Relaxed structures from a DFT study of the reaction SiCl2(g) + H* → SiHCl2* (insertion in a surface bond) at a surface Sn atom next to Ge on H-covered Ge(001)-2×1

They can include metastable forms and reference structures, such as a clean host or a free molecule. Learned potentials proposed many of the starting structures, and made any amorphous part.

A slab (Ge111H48Sn), relaxed in r2SCAN+rVV10 with the first 64 atoms held:
160
Lattice="16.001 0 0 0 16.001 0 0 0 25" pbc="T T F"
H 2 0.829 6
H 6 0.829 6
H 10.001 0.829 6
H 14.001 0.829 6
H 2 3.171 6
H 6 3.171 6
H 10.001 3.171 6
H 14.001 3.171 6
H 2 4.829 6
H 6 4.829 6
H 10.001 4.829 6
H 14.001 4.829 6
H 2 7.171 6
H 6 7.171 6
H 10.001 7.171 6
H 14.001 7.171 6
H 2 8.83 6
H 6 8.83 6
H 10.001 8.83 6
H 14.001 8.83 6
H 2 11.172 6
H 6 11.172 6
H 10.001 11.172 6
H 14.001 11.172 6
H 2 12.83 6
H 6 12.83 6
H 10.001 12.83 6
H 14.001 12.83 6
H 2 15.172 6
H 6 15.172 6
H 10.001 15.172 6
H 14.001 15.172 6
Ge 2 2 7
Ge 6 2 7
Ge 10.001 2 7
Ge 14.001 2 7
Ge 2 6 7
Ge 6 6 7
Ge 10.001 6 7
Ge 14.001 6 7
Ge 2 10.001 7
Ge 6 10.001 7
Ge 10.001 10.001 7
Ge 14.001 10.001 7
Ge 2 14.001 7
Ge 6 14.001 7
Ge 10.001 14.001 7
Ge 14.001 14.001 7
Ge 0 2 8.414
Ge 4 2 8.414
Ge 8.001 2 8.414
Ge 12.001 2 8.414
Ge 0 6 8.414
Ge 4 6 8.414
Ge 8.001 6 8.414
Ge 12.001 6 8.414
Ge 0 10.001 8.414
Ge 4 10.001 8.414
Ge 8.001 10.001 8.414
Ge 12.001 10.001 8.414
Ge 0 14.001 8.414
Ge 4 14.001 8.414
Ge 8.001 14.001 8.414
Ge 12.001 14.001 8.414
Ge 4.031 0 9.821
Ge 7.969 0 9.821
Ge 12.036 0 9.819
Ge 15.971 0 9.821
Ge 4.029 3.998 9.818
Ge 7.973 4.001 9.825
Ge 12.03 4.001 9.823
Ge 15.971 3.999 9.82
Ge 4.032 8 9.825
Ge 7.968 8 9.825
Ge 12.026 8 9.829
Ge 15.967 8.001 9.822
Ge 4.029 12.002 9.819
Ge 7.973 12 9.825
Ge 12.03 12 9.823
Ge 15.971 12.002 9.82
Ge 2.001 0 11.148
Ge 10.005 0 11.14
Ge 2 4 11.147
Ge 1.999 8.001 11.147
Ge 2 12.002 11.147
Ge 10.003 4.01 11.159
Ge 9.993 8.001 11.162
Ge 10.003 11.991 11.159
Ge 5.999 0 11.317
Ge 14.003 0 11.317
Ge 5.997 3.994 11.311
Ge 14.003 3.997 11.314
Ge 6.003 8.001 11.326
Ge 13.999 8.001 11.322
Ge 5.997 12.007 11.311
Ge 14.003 12.004 11.314
Ge 2.001 2 12.51
Ge 10.004 1.997 12.505
Ge 1.998 6 12.509
Ge 9.995 6.008 12.537
Ge 1.997 10.001 12.509
Ge 9.994 9.993 12.539
Ge 2.001 14.001 12.511
Ge 10.005 14.004 12.505
Ge 5.999 1.998 12.778
Ge 14.003 2 12.778
Ge 5.989 5.986 12.774
Ge 14.003 5.993 12.775
Ge 5.989 10.015 12.774
Ge 14.003 10.009 12.776
Ge 5.999 14.004 12.778
Ge 14.003 14.002 12.778
Ge 0.118 2 14.068
Ge 3.883 2 14.07
Ge 8.121 1.979 14.06
Ge 11.886 1.998 14.065
Ge 8.089 5.934 14.076
Ge 0.117 5.999 14.068
Ge 3.878 5.998 14.069
Ge 11.897 5.998 14.078
Ge 0.116 10.003 14.068
Ge 3.878 10.004 14.068
Ge 11.896 10.003 14.079
Ge 8.089 10.068 14.077
Ge 0.118 14.002 14.069
Ge 3.883 14.001 14.07
Ge 8.121 14.024 14.059
Ge 11.886 14.004 14.065
Ge 0.752 0.001 15.33
Ge 3.247 0.001 15.331
Ge 8.758 0 15.33
Ge 11.252 0 15.33
Ge 0.75 4 15.331
Ge 3.245 3.999 15.331
Ge 8.754 3.955 15.328
Ge 11.25 3.993 15.33
Ge 0.75 8.001 15.327
Ge 3.246 8.001 15.326
Ge 0.751 12.002 15.331
Ge 3.246 12.002 15.331
Ge 8.753 12.048 15.327
Ge 11.249 12.008 15.33
Ge 11.393 8 15.389
Sn 8.729 8.001 15.54
H 0.215 0 16.772
H 3.783 0.001 16.773
H 8.215 -0.001 16.769
H 11.79 0.001 16.771
H 0.212 4 16.772
H 3.782 4.002 16.773
H 8.217 3.963 16.77
H 11.781 3.984 16.774
H 0.216 8 16.77
H 3.782 8.002 16.769
H 12.077 8 16.766
H 0.213 12.001 16.773
H 3.783 12 16.773
H 8.215 12.042 16.768
H 11.78 12.018 16.775
H 8.122 7.998 17.15

A slab (Cl2Ge111H48SiSn), relaxed in r2SCAN+rVV10 with the first 64 atoms held:
163
Lattice="16.001 0 0 0 16.001 0 0 0 25" pbc="T T F"
H 2 0.829 6
H 6 0.829 6
H 10.001 0.829 6
H 14.001 0.829 6
H 2 3.171 6
H 6 3.171 6
H 10.001 3.171 6
H 14.001 3.171 6
H 2 4.829 6
H 6 4.829 6
H 10.001 4.829 6
H 14.001 4.829 6
H 2 7.171 6
H 6 7.171 6
H 10.001 7.171 6
H 14.001 7.171 6
H 2 8.83 6
H 6 8.83 6
H 10.001 8.83 6
H 14.001 8.83 6
H 2 11.172 6
H 6 11.172 6
H 10.001 11.172 6
H 14.001 11.172 6
H 2 12.83 6
H 6 12.83 6
H 10.001 12.83 6
H 14.001 12.83 6
H 2 15.172 6
H 6 15.172 6
H 10.001 15.172 6
H 14.001 15.172 6
Ge 2 2 7
Ge 6 2 7
Ge 10.001 2 7
Ge 14.001 2 7
Ge 2 6 7
Ge 6 6 7
Ge 10.001 6 7
Ge 14.001 6 7
Ge 2 10.001 7
Ge 6 10.001 7
Ge 10.001 10.001 7
Ge 14.001 10.001 7
Ge 2 14.001 7
Ge 6 14.001 7
Ge 10.001 14.001 7
Ge 14.001 14.001 7
Ge 0 2 8.414
Ge 4 2 8.414
Ge 8.001 2 8.414
Ge 12.001 2 8.414
Ge 0 6 8.414
Ge 4 6 8.414
Ge 8.001 6 8.414
Ge 12.001 6 8.414
Ge 0 10.001 8.414
Ge 4 10.001 8.414
Ge 8.001 10.001 8.414
Ge 12.001 10.001 8.414
Ge 0 14.001 8.414
Ge 4 14.001 8.414
Ge 8.001 14.001 8.414
Ge 12.001 14.001 8.414
Ge 4.032 0 9.822
Ge 7.968 0 9.823
Ge 12.036 0 9.818
Ge 15.974 0 9.82
Ge 4.029 3.998 9.82
Ge 7.969 4.003 9.828
Ge 12.029 4 9.82
Ge 15.975 3.998 9.816
Ge 4.032 8 9.829
Ge 7.965 8.001 9.829
Ge 12.025 8 9.829
Ge 15.971 8.001 9.822
Ge 4.029 12.002 9.82
Ge 7.969 11.998 9.828
Ge 12.029 12.001 9.82
Ge 15.976 12.003 9.816
Ge 2.002 0 11.15
Ge 10.005 0 11.139
Ge 2.001 4 11.149
Ge 2.001 12 11.149
Ge 10.002 4.007 11.159
Ge 1.999 8.001 11.154
Ge 9.991 8 11.166
Ge 10.002 11.993 11.159
Ge 5.999 0 11.323
Ge 14.005 0 11.313
Ge 5.992 3.998 11.321
Ge 14.005 3.988 11.3
Ge 6.001 8 11.337
Ge 14 8 11.316
Ge 5.992 12.003 11.321
Ge 14.006 12.012 11.3
Ge 2.003 2 12.512
Ge 10.006 1.996 12.506
Ge 2.002 5.998 12.514
Ge 9.993 6.006 12.543
Ge 2.003 10.003 12.515
Ge 9.994 9.995 12.544
Ge 2.003 14 12.512
Ge 10.005 14.004 12.506
Ge 5.997 1.999 12.787
Ge 14.008 1.997 12.772
Ge 5.968 5.99 12.794
Ge 14.011 5.98 12.752
Ge 5.969 10.011 12.794
Ge 14.012 10.021 12.752
Ge 5.997 14.002 12.788
Ge 14.008 14.003 12.772
Ge 0.118 1.999 14.068
Ge 3.878 2.003 14.079
Ge 8.125 1.977 14.064
Ge 11.892 1.993 14.06
Ge 8.077 5.896 14.087
Ge 0.106 5.99 14.053
Ge 3.862 6.005 14.102
Ge 11.919 5.978 14.06
Ge 0.107 10.01 14.054
Ge 3.862 9.995 14.103
Ge 11.92 10.022 14.06
Ge 8.077 10.105 14.087
Ge 0.118 14.001 14.068
Ge 3.878 13.997 14.079
Ge 8.125 14.024 14.064
Ge 11.892 14.007 14.06
Ge 0.749 0 15.33
Ge 3.244 -0.001 15.335
Ge 8.765 0 15.333
Ge 11.259 0 15.329
Ge 8.772 3.938 15.35
Ge 0.741 4 15.329
Ge 3.236 3.997 15.348
Ge 11.266 3.987 15.331
Ge 0.704 8 15.302
Ge 0.741 12.001 15.33
Ge 3.236 12.003 15.349
Ge 11.266 12.014 15.331
Ge 8.772 12.063 15.35
Ge 3.189 8 15.351
Sn 8.832 8.001 15.425
Ge 11.491 8 15.357
H 0.151 7.999 16.738
H 0.208 -0.001 16.769
H 3.776 0 16.778
H 8.225 0 16.772
H 11.801 0 16.769
H 8.243 3.941 16.79
H 0.19 4 16.766
H 3.76 3.986 16.792
H 11.807 3.985 16.771
H 3.629 8 16.813
H 12.123 8 16.758
H 0.19 11.999 16.766
H 3.76 12.016 16.793
H 11.807 12.017 16.771
H 8.243 12.057 16.79
H 8.347 8 17.231
Cl 6.041 6.342 17.253
Cl 6.042 9.657 17.253
Si 6.966 7.999 18.236

A slab (Cl2Ge111H48SiSn), relaxed in r2SCAN+rVV10 with the first 64 atoms held:
163
Lattice="16.001 0 0 0 16.001 0 0 0 25" pbc="T T F"
H 2 0.829 6
H 6 0.829 6
H 10.001 0.829 6
H 14.001 0.829 6
H 2 3.171 6
H 6 3.171 6
H 10.001 3.171 6
H 14.001 3.171 6
H 2 4.829 6
H 6 4.829 6
H 10.001 4.829 6
H 14.001 4.829 6
H 2 7.171 6
H 6 7.171 6
H 10.001 7.171 6
H 14.001 7.171 6
H 2 8.83 6
H 6 8.83 6
H 10.001 8.83 6
H 14.001 8.83 6
H 2 11.172 6
H 6 11.172 6
H 10.001 11.172 6
H 14.001 11.172 6
H 2 12.83 6
H 6 12.83 6
H 10.001 12.83 6
H 14.001 12.83 6
H 2 15.172 6
H 6 15.172 6
H 10.001 15.172 6
H 14.001 15.172 6
Ge 2 2 7
Ge 6 2 7
Ge 10.001 2 7
Ge 14.001 2 7
Ge 2 6 7
Ge 6 6 7
Ge 10.001 6 7
Ge 14.001 6 7
Ge 2 10.001 7
Ge 6 10.001 7
Ge 10.001 10.001 7
Ge 14.001 10.001 7
Ge 2 14.001 7
Ge 6 14.001 7
Ge 10.001 14.001 7
Ge 14.001 14.001 7
Ge 0 2 8.414
Ge 4 2 8.414
Ge 8.001 2 8.414
Ge 12.001 2 8.414
Ge 0 6 8.414
Ge 4 6 8.414
Ge 8.001 6 8.414
Ge 12.001 6 8.414
Ge 0 10.001 8.414
Ge 4 10.001 8.414
Ge 8.001 10.001 8.414
Ge 12.001 10.001 8.414
Ge 0 14.001 8.414
Ge 4 14.001 8.414
Ge 8.001 14.001 8.414
Ge 12.001 14.001 8.414
Ge 4.03 0 9.82
Ge 7.969 0 9.821
Ge 12.04 0.001 9.816
Ge 15.973 0 9.821
Ge 4.025 3.997 9.815
Ge 7.972 4.002 9.824
Ge 12.034 4 9.82
Ge 15.972 3.998 9.818
Ge 4.032 8.002 9.827
Ge 7.968 8.002 9.828
Ge 12.025 8.002 9.832
Ge 15.967 8.002 9.824
Ge 4.027 12.002 9.82
Ge 7.972 11.998 9.828
Ge 12.03 11.998 9.825
Ge 15.972 12.001 9.821
Ge 10.009 0.003 11.134
Ge 1.999 3.998 11.148
Ge 2.002 15.999 11.149
Ge 10.006 4.005 11.153
Ge 1.998 8.003 11.153
Ge 9.991 8.009 11.17
Ge 2.001 11.999 11.152
Ge 10.003 11.989 11.164
Ge 5.997 0 11.315
Ge 14.005 -0.001 11.317
Ge 5.99 3.988 11.305
Ge 14.005 3.994 11.311
Ge 6.002 8.006 11.331
Ge 13.998 8.003 11.326
Ge 5.993 12.006 11.315
Ge 14.004 12.005 11.315
Ge 2.001 1.998 12.511
Ge 10.006 1.996 12.504
Ge 1.995 5.999 12.509
Ge 10.005 6.005 12.53
Ge 2.003 10.001 12.521
Ge 2.003 13.999 12.514
Ge 10.013 14.009 12.497
Ge 9.988 9.996 12.564
Ge 5.997 1.996 12.779
Ge 14.005 1.998 12.778
Ge 5.968 5.982 12.761
Ge 14.009 5.988 12.771
Ge 5.977 10.018 12.789
Ge 14.005 10.013 12.782
Ge 5.997 14.005 12.777
Ge 14.006 14.003 12.779
Ge 8.074 5.89 14.04
Ge 8.127 14.028 14.038
Ge 0.119 1.998 14.071
Ge 3.881 1.997 14.073
Ge 8.121 1.973 14.058
Ge 11.887 1.994 14.065
Ge 0.116 5.997 14.069
Ge 3.87 5.998 14.074
Ge 11.907 5.989 14.078
Ge 0.117 10.004 14.074
Ge 3.874 10.001 14.096
Ge 11.902 10.018 14.097
Ge 8.068 10.118 14.109
Ge 0.12 14 14.071
Ge 3.883 13.997 14.076
Ge 11.888 14.002 14.065
Ge 8.758 3.945 15.328
Ge 0.749 3.998 15.332
Ge 3.244 3.996 15.334
Ge 11.253 3.988 15.333
Ge 0.745 7.997 15.329
Ge 3.24 7.994 15.345
Ge 0.75 12.003 15.337
Ge 0.753 15.999 15.332
Ge 3.248 15.999 15.334
Ge 8.758 15.996 15.323
Ge 11.251 15.999 15.329
Sn 8.774 7.982 15.427
Ge 11.439 7.995 15.394
Ge 3.246 12.005 15.35
Ge 11.249 12.022 15.353
Ge 8.757 12.091 15.356
H 0.215 -0.001 16.773
H 3.783 0.001 16.776
H 11.788 0 16.77
H 0.211 3.998 16.773
H 3.781 4.001 16.775
H 8.207 3.974 16.763
H 11.779 3.984 16.779
H 0.203 7.993 16.768
H 3.759 7.974 16.789
H 12.061 7.981 16.797
H 0.204 12.005 16.775
H 3.775 12.015 16.792
H 11.793 12.043 16.79
H 8.2 12.162 16.776
H 8.21 15.989 16.759
H 8.099 7.787 17.156
Cl 6.23 9.934 17.435
Cl 9.398 9.966 18.411
Si 7.649 8.746 18.503

A slab (Cl2Ge111H48SiSn), relaxed in r2SCAN+rVV10 with the first 64 atoms held:
163
Lattice="16.001 0 0 0 16.001 0 0 0 25" pbc="T T F"
H 2 0.829 6
H 6 0.829 6
H 10.001 0.829 6
H 14.001 0.829 6
H 2 3.171 6
H 6 3.171 6
H 10.001 3.171 6
H 14.001 3.171 6
H 2 4.829 6
H 6 4.829 6
H 10.001 4.829 6
H 14.001 4.829 6
H 2 7.171 6
H 6 7.171 6
H 10.001 7.171 6
H 14.001 7.171 6
H 2 8.83 6
H 6 8.83 6
H 10.001 8.83 6
H 14.001 8.83 6
H 2 11.172 6
H 6 11.172 6
H 10.001 11.172 6
H 14.001 11.172 6
H 2 12.83 6
H 6 12.83 6
H 10.001 12.83 6
H 14.001 12.83 6
H 2 15.172 6
H 6 15.172 6
H 10.001 15.172 6
H 14.001 15.172 6
Ge 2 2 7
Ge 6 2 7
Ge 10.001 2 7
Ge 14.001 2 7
Ge 2 6 7
Ge 6 6 7
Ge 10.001 6 7
Ge 14.001 6 7
Ge 2 10.001 7
Ge 6 10.001 7
Ge 10.001 10.001 7
Ge 14.001 10.001 7
Ge 2 14.001 7
Ge 6 14.001 7
Ge 10.001 14.001 7
Ge 14.001 14.001 7
Ge 0 2 8.414
Ge 4 2 8.414
Ge 8.001 2 8.414
Ge 12.001 2 8.414
Ge 0 6 8.414
Ge 4 6 8.414
Ge 8.001 6 8.414
Ge 12.001 6 8.414
Ge 0 10.001 8.414
Ge 4 10.001 8.414
Ge 8.001 10.001 8.414
Ge 12.001 10.001 8.414
Ge 0 14.001 8.414
Ge 4 14.001 8.414
Ge 8.001 14.001 8.414
Ge 12.001 14.001 8.414
Ge 4.031 0 9.821
Ge 7.97 0 9.822
Ge 12.036 0 9.819
Ge 15.971 0 9.822
Ge 4.027 3.997 9.817
Ge 7.973 4.002 9.825
Ge 12.032 4.001 9.823
Ge 15.972 3.999 9.819
Ge 4.032 8 9.826
Ge 7.97 8.001 9.826
Ge 12.026 8 9.832
Ge 15.966 8.001 9.823
Ge 4.027 12.003 9.817
Ge 7.973 12 9.825
Ge 12.032 12 9.823
Ge 15.972 12.002 9.819
Ge 2.001 0 11.149
Ge 10.006 0 11.142
Ge 1.999 3.999 11.148
Ge 1.998 8 11.15
Ge 1.999 12.002 11.148
Ge 10.004 4.006 11.158
Ge 9.992 8 11.17
Ge 10.004 11.995 11.158
Ge 5.999 0 11.318
Ge 14.003 0 11.319
Ge 5.994 3.989 11.308
Ge 14.006 3.994 11.313
Ge 6.004 8.001 11.327
Ge 13.998 8 11.326
Ge 5.994 12.012 11.308
Ge 14.006 12.007 11.313
Ge 2.001 1.999 12.512
Ge 10.007 1.997 12.508
Ge 1.996 5.999 12.51
Ge 10.001 6.002 12.543
Ge 1.996 10.002 12.511
Ge 10.001 9.998 12.544
Ge 2.001 14.001 12.512
Ge 10.007 14.004 12.508
Ge 6 1.996 12.782
Ge 14.003 1.999 12.781
Ge 5.978 5.982 12.769
Ge 14.006 5.988 12.776
Ge 5.978 10.019 12.769
Ge 14.006 10.013 12.776
Ge 6.001 14.004 12.782
Ge 14.003 14.002 12.781
Ge 0.119 1.999 14.071
Ge 3.883 1.999 14.073
Ge 8.124 1.977 14.062
Ge 11.886 2 14.071
Ge 8.076 5.891 14.07
Ge 0.117 5.997 14.072
Ge 3.873 5.996 14.072
Ge 11.905 5.987 14.086
Ge 0.117 10.004 14.072
Ge 3.874 10.005 14.073
Ge 11.905 10.013 14.086
Ge 8.076 10.11 14.07
Ge 0.119 14.001 14.071
Ge 3.883 14.001 14.073
Ge 8.124 14.024 14.062
Ge 11.886 14 14.071
Ge 0.752 0 15.333
Ge 3.247 0 15.334
Ge 8.76 0 15.331
Ge 11.254 0 15.332
Ge 0.75 3.998 15.335
Ge 3.245 3.997 15.336
Ge 0.749 8 15.33
Ge 3.247 8 15.33
Ge 0.75 12.003 15.335
Ge 3.245 12.004 15.336
Ge 8.76 3.939 15.351
Ge 11.254 3.99 15.352
Sn 8.784 8.001 15.432
Ge 11.45 8 15.392
Ge 11.254 12.011 15.352
Ge 8.76 12.062 15.351
H 0.215 -0.001 16.774
H 3.784 0 16.775
H 8.215 0 16.768
H 11.791 0 16.773
H 8.2 3.946 16.78
H 0.213 3.998 16.775
H 3.784 4.002 16.776
H 11.792 3.975 16.791
H 0.216 8 16.773
H 3.788 8.001 16.77
H 12.101 7.999 16.776
H 0.212 12.002 16.775
H 3.784 12 16.776
H 11.792 12.028 16.791
H 8.199 12.054 16.78
H 8.071 8.002 17.154
Cl 9.957 6.354 18.526
Cl 9.961 9.653 18.518
Si 8.634 8.006 18.78
